Relaxed structures: LaHfSbO6

In LaHfSbO6, every La atom was replaced by Sc, Y or Lu. Each began in the structure of LaHfSbO6, and the atoms and the lattice relaxed within its symmetry.

LaHfSbO6 (P312), relaxed in r2SCAN+D3(BJ)-ATM:
{"group": "P312", "cell": {"a": 5.388, "c": 5.131}, "sites": [["Hf", "1f", "2/3", "1/3", 0.5], ["La", "1c", "1/3", "2/3", 0], ["O", "6l", 0.3202, 0.0284, 0.2843], ["Sb", "1b", 0, 0, 0.5]]}

ScHfSbO6 (P312), relaxed in PBEsol:
{"group": "P312", "cell": {"a": 5.258, "c": 4.535}, "sites": [["Hf", "1f", "2/3", "1/3", 0.5], ["O", "6l", 0.3221, 0.0025, 0.2615], ["Sb", "1b", 0, 0, 0.5], ["Sc", "1c", "1/3", "2/3", 0]]}

YHfSbO6 (P312), relaxed in PBEsol:
{"group": "P312", "cell": {"a": 5.33, "c": 4.809}, "sites": [["Hf", "1f", "2/3", "1/3", 0.5], ["O", "6l", 0.3216, 0.0153, 0.2724], ["Sb", "1b", 0, 0, 0.5], ["Y", "1c", "1/3", "2/3", 0]]}

LuHfSbO6 (P312), relaxed in PBEsol:
{"group": "P312", "cell": {"a": 5.312, "c": 4.718}, "sites": [["Hf", "1f", "2/3", "1/3", 0.5], ["Lu", "1c", "1/3", "2/3", 0], ["O", "6l", 0.3217, 0.0115, 0.2691], ["Sb", "1b", 0, 0, 0.5]]}

LuHfSbO6 (P312), relaxed in r2SCAN+D3(BJ)-ATM:
{"group": "P312", "cell": {"a": 5.309, "c": 4.709}, "sites": [["Hf", "1f", "2/3", "1/3", 0.5], ["Lu", "1c", "1/3", "2/3", 0], ["O", "6l", 0.3201, 0.0114, 0.27], ["Sb", "1b", 0, 0, 0.5]]}

LuHfSbO6 (P312), held on the lattice of LaHfSbO6, relaxed in r2SCAN:
{"group": "P312", "cell": {"a": 5.394, "c": 5.153}, "sites": [["Hf", "1f", "2/3", "1/3", 0.5], ["Lu", "1c", "1/3", "2/3", 0], ["O", "6l", 0.3206, 0.0122, 0.2836], ["Sb", "1b", 0, 0, 0.5]]}

LuHfSbO6 (P312), held on the lattice of LaHfSbO6, relaxed in PBEsol:
{"group": "P312", "cell": {"a": 5.386, "c": 5.119}, "sites": [["Hf", "1f", "2/3", "1/3", 0.5], ["Lu", "1c", "1/3", "2/3", 0], ["O", "6l", 0.3223, 0.0119, 0.2815], ["Sb", "1b", 0, 0, 0.5]]}
